Relaxed structures from a DFT study of Au on W's site in free-standing monolayer 2H-WSe2

They can include metastable forms and reference structures, such as a clean host or a free molecule. Learned potentials proposed many of the starting structures, and made any amorphous part.

A slab (AuSe72W35, charge +1, net moment 2 μB), relaxed in rev-vdW-DF2:
108
Lattice="19.8263 0 0 -9.9132 17.1701 0 0 0 19" pbc="T T F"
Se 0 2.066 7.674
Se -1.677 4.838 7.738
Se 1.677 4.838 7.738
Se 3.336 1.895 7.788
Se 6.627 1.903 7.803
Se 9.913 1.911 7.798
Se 13.199 1.904 7.802
Se 16.49 1.896 7.788
Se 4.972 4.783 7.789
Se 8.267 4.776 7.802
Se 11.559 4.776 7.802
Se 14.854 4.784 7.788
Se 6.619 7.643 7.809
Se 9.913 7.643 7.82
Se 13.207 7.644 7.809
Se -3.315 7.652 7.794
Se 0 7.66 7.784
Se 3.315 7.652 7.794
Se -4.96 10.495 7.825
Se -1.653 10.502 7.805
Se 1.653 10.502 7.805
Se 4.96 10.495 7.825
Se 8.271 10.508 7.849
Se 11.555 10.508 7.849
Se -6.589 13.341 7.847
Se -3.297 13.347 7.833
Se 3.297 13.347 7.833
Se 6.589 13.341 7.847
Se 0 13.352 7.81
Se -4.904 16.176 7.802
Se -1.641 16.212 7.81
Se 1.641 16.212 7.81
Se 4.904 16.176 7.801
Se 9.913 13.393 7.933
Se -8.193 16.239 7.986
Se 8.194 16.239 7.985
W -1.677 2.932 9.386
W 1.677 2.932 9.387
W 0 5.733 9.438
W 3.481 0.015 9.538
W 9.913 0.01 9.489
W 16.346 0.015 9.537
W 4.972 2.876 9.471
W 8.269 2.865 9.484
W 11.557 2.865 9.484
W 14.855 2.876 9.47
W -3.311 5.741 9.466
W 3.311 5.741 9.466
W 6.614 5.732 9.483
W 9.913 5.726 9.49
W 13.212 5.732 9.482
W -1.654 8.591 9.478
W 1.654 8.591 9.478
W 4.96 8.581 9.494
W 8.259 8.585 9.509
W 11.567 8.585 9.509
W 14.866 8.581 9.493
W -6.598 11.434 9.529
W -3.295 11.435 9.505
W 0 11.446 9.493
W 3.295 11.435 9.505
W 6.598 11.434 9.529
W -4.937 14.297 9.533
W -1.637 14.308 9.501
W 1.637 14.308 9.5
W 4.937 14.297 9.532
W -3.288 17.164 9.497
W 3.288 17.164 9.496
W 9.913 11.439 9.554
W -8.153 14.246 9.606
W 8.153 14.246 9.606
Au 9.914 16.612 9.775
Se 0 1.867 11.001
Se 3.29 1.96 11.137
Se 16.536 1.96 11.136
Se -1.644 4.775 11.128
Se 1.644 4.775 11.128
Se 0 7.62 11.146
Se 6.615 1.923 11.165
Se 9.913 1.918 11.173
Se 13.211 1.923 11.165
Se 4.958 4.78 11.157
Se 8.261 4.772 11.168
Se 11.565 4.772 11.167
Se 14.869 4.78 11.156
Se -3.298 7.626 11.164
Se 3.298 7.626 11.165
Se 6.605 7.622 11.181
Se 9.913 7.62 11.184
Se 13.222 7.622 11.181
Se -4.935 10.466 11.193
Se -1.641 10.479 11.178
Se 1.641 10.479 11.178
Se 4.935 10.466 11.193
Se 8.251 10.47 11.213
Se 11.576 10.47 11.213
Se -3.267 13.337 11.192
Se 0 13.346 11.186
Se 3.267 13.337 11.192
Se -4.861 16.195 11.246
Se -1.631 16.221 11.179
Se 1.632 16.221 11.179
Se 4.862 16.195 11.246
Se -6.523 13.285 11.262
Se 6.523 13.285 11.262
Se 9.913 13.337 11.254
Se -8.001 16.138 11.326
Se 8.001 16.138 11.325

A slab (AuSe72W35, net moment 3 μB), relaxed in rev-vdW-DF2:
108
Lattice="19.8263 0 0 -9.9132 17.1701 0 0 0 19" pbc="T T F"
Se -8.048 16.142 7.715
Se 8.048 16.142 7.714
Se 6.607 1.915 7.827
Se 9.913 1.913 7.82
Se 13.219 1.916 7.827
Se -1.648 4.81 7.841
Se 1.648 4.81 7.841
Se 4.952 4.775 7.831
Se 8.259 4.767 7.825
Se 11.567 4.767 7.825
Se 14.874 4.775 7.831
Se -3.3 7.637 7.825
Se 0 7.641 7.838
Se 3.3 7.638 7.825
Se 6.604 7.62 7.815
Se 9.913 7.619 7.813
Se 13.223 7.62 7.815
Se -4.938 10.472 7.806
Se -1.643 10.488 7.815
Se 1.643 10.488 7.815
Se 4.938 10.472 7.806
Se 8.251 10.47 7.794
Se 11.575 10.47 7.794
Se -6.534 13.294 7.751
Se -3.272 13.338 7.808
Se 0 13.349 7.81
Se 3.272 13.338 7.808
Se 6.533 13.294 7.751
Se 9.913 13.325 7.772
Se -4.873 16.188 7.757
Se -1.636 16.219 7.817
Se 1.635 16.219 7.817
Se 4.873 16.188 7.757
Se 0 1.946 7.944
Se 3.271 1.94 7.862
Se 16.555 1.94 7.862
Au 9.913 16.581 9.319
W -8.164 14.211 9.427
W 8.164 14.211 9.427
W 9.913 0.007 9.503
W 4.962 2.871 9.515
W 8.265 2.859 9.506
W 11.561 2.859 9.506
W 14.865 2.871 9.515
W 6.609 5.725 9.507
W 9.913 5.72 9.502
W 13.218 5.725 9.507
W -3.31 5.751 9.519
W 0 5.754 9.538
W 3.31 5.751 9.519
W -1.654 8.599 9.511
W 1.654 8.599 9.511
W 4.958 8.583 9.5
W 8.258 8.577 9.489
W 11.569 8.577 9.489
W 14.868 8.583 9.5
W -6.592 11.433 9.476
W -3.295 11.436 9.493
W 0 11.45 9.501
W 3.295 11.436 9.493
W 6.592 11.433 9.476
W 9.913 11.428 9.46
W -4.934 14.296 9.474
W -1.638 14.307 9.496
W 1.638 14.307 9.496
W 4.934 14.296 9.474
W -6.446 17.153 9.47
W -3.293 17.16 9.498
W 3.293 17.16 9.498
W 6.446 17.153 9.47
W -1.654 2.969 9.571
W 1.654 2.969 9.572
Se 9.913 13.359 11.1
Se -8.174 16.21 11.069
Se 8.174 16.21 11.069
Se 3.302 1.895 11.179
Se 6.615 1.903 11.187
Se 9.913 1.909 11.191
Se 13.211 1.903 11.186
Se 16.525 1.895 11.178
Se 4.963 4.777 11.197
Se 8.263 4.77 11.186
Se 11.563 4.77 11.186
Se 14.863 4.777 11.197
Se -1.671 4.851 11.241
Se 1.671 4.852 11.241
Se 6.614 7.635 11.183
Se 9.913 7.634 11.174
Se 13.212 7.635 11.183
Se -3.313 7.655 11.195
Se 0 7.668 11.203
Se 3.313 7.656 11.196
Se -4.955 10.491 11.174
Se -1.651 10.503 11.188
Se 1.651 10.504 11.188
Se 4.955 10.491 11.174
Se 8.264 10.494 11.156
Se 11.562 10.494 11.156
Se -6.577 13.329 11.169
Se -3.292 13.345 11.167
Se 3.292 13.345 11.167
Se 6.576 13.329 11.169
Se 0 13.354 11.186
Se -4.903 16.176 11.204
Se -1.642 16.213 11.182
Se 1.642 16.213 11.182
Se 4.903 16.176 11.204
Se 0 2.081 11.286

A slab (AuSe72W35, charge -1, net moment 2 μB), relaxed in rev-vdW-DF2:
108
Lattice="19.8263 0 0 -9.9132 17.1701 0 0 0 19" pbc="T T F"
Se -7.995 16.117 7.673
Se 8.001 16.126 7.674
Se 6.6 7.621 7.848
Se 9.913 7.62 7.843
Se 13.226 7.62 7.849
Se -4.93 10.465 7.834
Se -1.639 10.482 7.849
Se 1.641 10.483 7.848
Se 4.932 10.468 7.834
Se 8.247 10.47 7.816
Se 11.58 10.47 7.816
Se -6.513 13.28 7.761
Se -3.264 13.336 7.834
Se 0.001 13.347 7.841
Se 3.267 13.338 7.835
Se 6.519 13.287 7.761
Se 9.913 13.327 7.775
Se -4.871 16.193 7.78
Se -1.634 16.218 7.847
Se 1.637 16.219 7.847
Se 4.878 16.197 7.783
Se 3.274 1.949 7.893
Se 6.606 1.918 7.859
Se 9.912 1.913 7.854
Se 13.218 1.918 7.861
Se 16.542 1.955 7.889
Se -1.644 4.788 7.895
Se 1.643 4.791 7.892
Se 4.95 4.776 7.868
Se 8.257 4.768 7.858
Se 11.567 4.768 7.859
Se 14.874 4.777 7.87
Se -3.294 7.63 7.86
Se -0.001 7.631 7.877
Se 3.294 7.632 7.86
Se -0.002 1.877 8.031
Au 9.921 16.525 9.264
W -8.146 14.217 9.415
W 8.15 14.223 9.417
W 3.477 0 9.492
W 9.914 0.004 9.534
W 16.354 0.013 9.494
W 8.264 2.86 9.538
W 11.559 2.861 9.539
W 6.609 5.727 9.54
W 9.912 5.723 9.534
W 13.215 5.727 9.542
W -4.953 8.583 9.533
W -1.652 8.595 9.548
W 1.652 8.596 9.547
W 4.954 8.584 9.532
W 8.257 8.583 9.516
W 11.569 8.583 9.516
W -6.585 11.433 9.498
W -3.292 11.435 9.522
W 0.001 11.448 9.533
W 3.293 11.437 9.522
W 6.588 11.436 9.498
W 9.914 11.436 9.471
W -4.929 14.294 9.492
W -1.635 14.306 9.525
W 1.637 14.307 9.525
W 4.933 14.296 9.493
W -3.289 17.156 9.528
W 3.291 17.156 9.53
W -1.673 2.932 9.619
W 1.657 2.941 9.619
W 4.961 2.873 9.551
W 14.862 2.874 9.553
W -3.307 5.751 9.559
W 0.001 5.751 9.582
W 3.307 5.751 9.557
Se -8.189 16.233 11.04
Se 8.203 16.245 11.03
Se 9.914 13.385 11.087
Se 3.317 1.891 11.22
Se 6.617 1.9 11.217
Se 9.912 1.907 11.221
Se 13.205 1.9 11.218
Se 16.5 1.896 11.228
Se 4.964 4.779 11.232
Se 8.263 4.771 11.217
Se 11.561 4.771 11.218
Se 14.86 4.781 11.233
Se 6.615 7.641 11.211
Se 9.912 7.641 11.201
Se 13.21 7.641 11.212
Se -3.311 7.654 11.233
Se 0 7.665 11.243
Se 3.311 7.656 11.231
Se -4.955 10.494 11.202
Se -1.65 10.504 11.22
Se 1.652 10.505 11.22
Se 4.957 10.496 11.201
Se 8.268 10.507 11.174
Se 11.558 10.507 11.174
Se -6.583 13.339 11.181
Se -3.293 13.346 11.193
Se 3.296 13.348 11.192
Se 6.586 13.341 11.181
Se 0.001 13.354 11.216
Se -4.902 16.174 11.224
Se -1.641 16.211 11.213
Se 1.643 16.211 11.214
Se 4.907 16.177 11.223
Se -0.002 2.053 11.327
Se -1.672 4.835 11.277
Se 1.672 4.839 11.279

A slab (AuSe72W35, charge -2, net moment 1 μB), relaxed in rev-vdW-DF2:
108
Lattice="19.8263 0 0 -9.9132 17.1701 0 0 0 19" pbc="T T F"
Se -7.993 16.129 7.667
Se 7.991 16.129 7.666
Se 9.912 7.621 7.845
Se -4.93 10.466 7.836
Se 4.928 10.466 7.836
Se 8.244 10.473 7.817
Se 11.581 10.473 7.817
Se -6.514 13.284 7.753
Se -3.266 13.334 7.837
Se -0.001 13.341 7.841
Se 3.264 13.334 7.837
Se 6.511 13.284 7.753
Se 9.912 13.33 7.771
Se -4.873 16.188 7.766
Se -1.636 16.213 7.849
Se 1.634 16.213 7.849
Se 4.871 16.188 7.766
Se 6.608 1.911 7.861
Se 9.912 1.908 7.855
Se 13.217 1.911 7.861
Se 3.282 1.957 7.884
Se 16.543 1.956 7.884
Se -1.64 4.782 7.889
Se 1.638 4.782 7.889
Se 4.949 4.777 7.871
Se 8.256 4.766 7.86
Se 11.568 4.766 7.86
Se 14.875 4.777 7.871
Se -3.293 7.627 7.863
Se -0.001 7.624 7.882
Se 3.291 7.627 7.863
Se 6.598 7.621 7.85
Se 13.226 7.621 7.851
Se -1.64 10.478 7.85
Se 1.638 10.478 7.85
Se -0.001 1.842 8.048
Au 9.912 16.515 9.241
W -8.142 14.214 9.409
W 8.14 14.214 9.409
W 3.5 0.012 9.485
W 9.912 -0.001 9.535
W 16.324 0.011 9.485
W 4.96 2.87 9.548
W 8.266 2.857 9.538
W 11.558 2.857 9.538
W 14.864 2.87 9.548
W 6.609 5.728 9.541
W 9.912 5.722 9.534
W 13.215 5.727 9.541
W -4.952 8.581 9.534
W -1.653 8.593 9.55
W 1.651 8.593 9.55
W 4.95 8.581 9.534
W 8.255 8.584 9.516
W 11.569 8.584 9.516
W -6.583 11.441 9.497
W -3.291 11.432 9.523
W -0.001 11.444 9.535
W 3.289 11.432 9.523
W 6.581 11.441 9.497
W 9.912 11.442 9.468
W -4.934 14.297 9.49
W -1.635 14.302 9.526
W 1.633 14.302 9.526
W 4.932 14.297 9.489
W -3.297 17.14 9.528
W 3.295 17.14 9.528
W -1.678 2.933 9.613
W 1.677 2.933 9.613
W -3.298 5.747 9.558
W -0.001 5.738 9.584
W 3.296 5.747 9.558
Se -8.206 16.263 11.013
Se 8.204 16.262 11.013
Se 9.912 13.393 11.079
Se 3.325 1.893 11.219
Se 6.617 1.893 11.213
Se 9.912 1.903 11.22
Se 13.208 1.893 11.213
Se 16.5 1.893 11.218
Se 4.962 4.777 11.228
Se 8.262 4.768 11.216
Se 11.562 4.768 11.216
Se 14.862 4.777 11.228
Se -3.31 7.648 11.232
Se 3.308 7.648 11.232
Se 6.614 7.641 11.212
Se 9.912 7.642 11.2
Se 13.211 7.641 11.212
Se -0.001 7.656 11.242
Se -4.957 10.495 11.201
Se -1.652 10.501 11.222
Se 1.65 10.501 11.222
Se 4.955 10.495 11.201
Se 8.267 10.512 11.17
Se 11.557 10.512 11.17
Se -6.588 13.348 11.181
Se -3.298 13.346 11.19
Se -0.001 13.349 11.218
Se 3.296 13.346 11.19
Se 6.586 13.348 11.181
Se -4.91 16.17 11.231
Se -1.644 16.206 11.212
Se 1.643 16.206 11.212
Se 4.908 16.169 11.231
Se -0.001 2.027 11.334
Se -1.667 4.819 11.281
Se 1.665 4.819 11.281
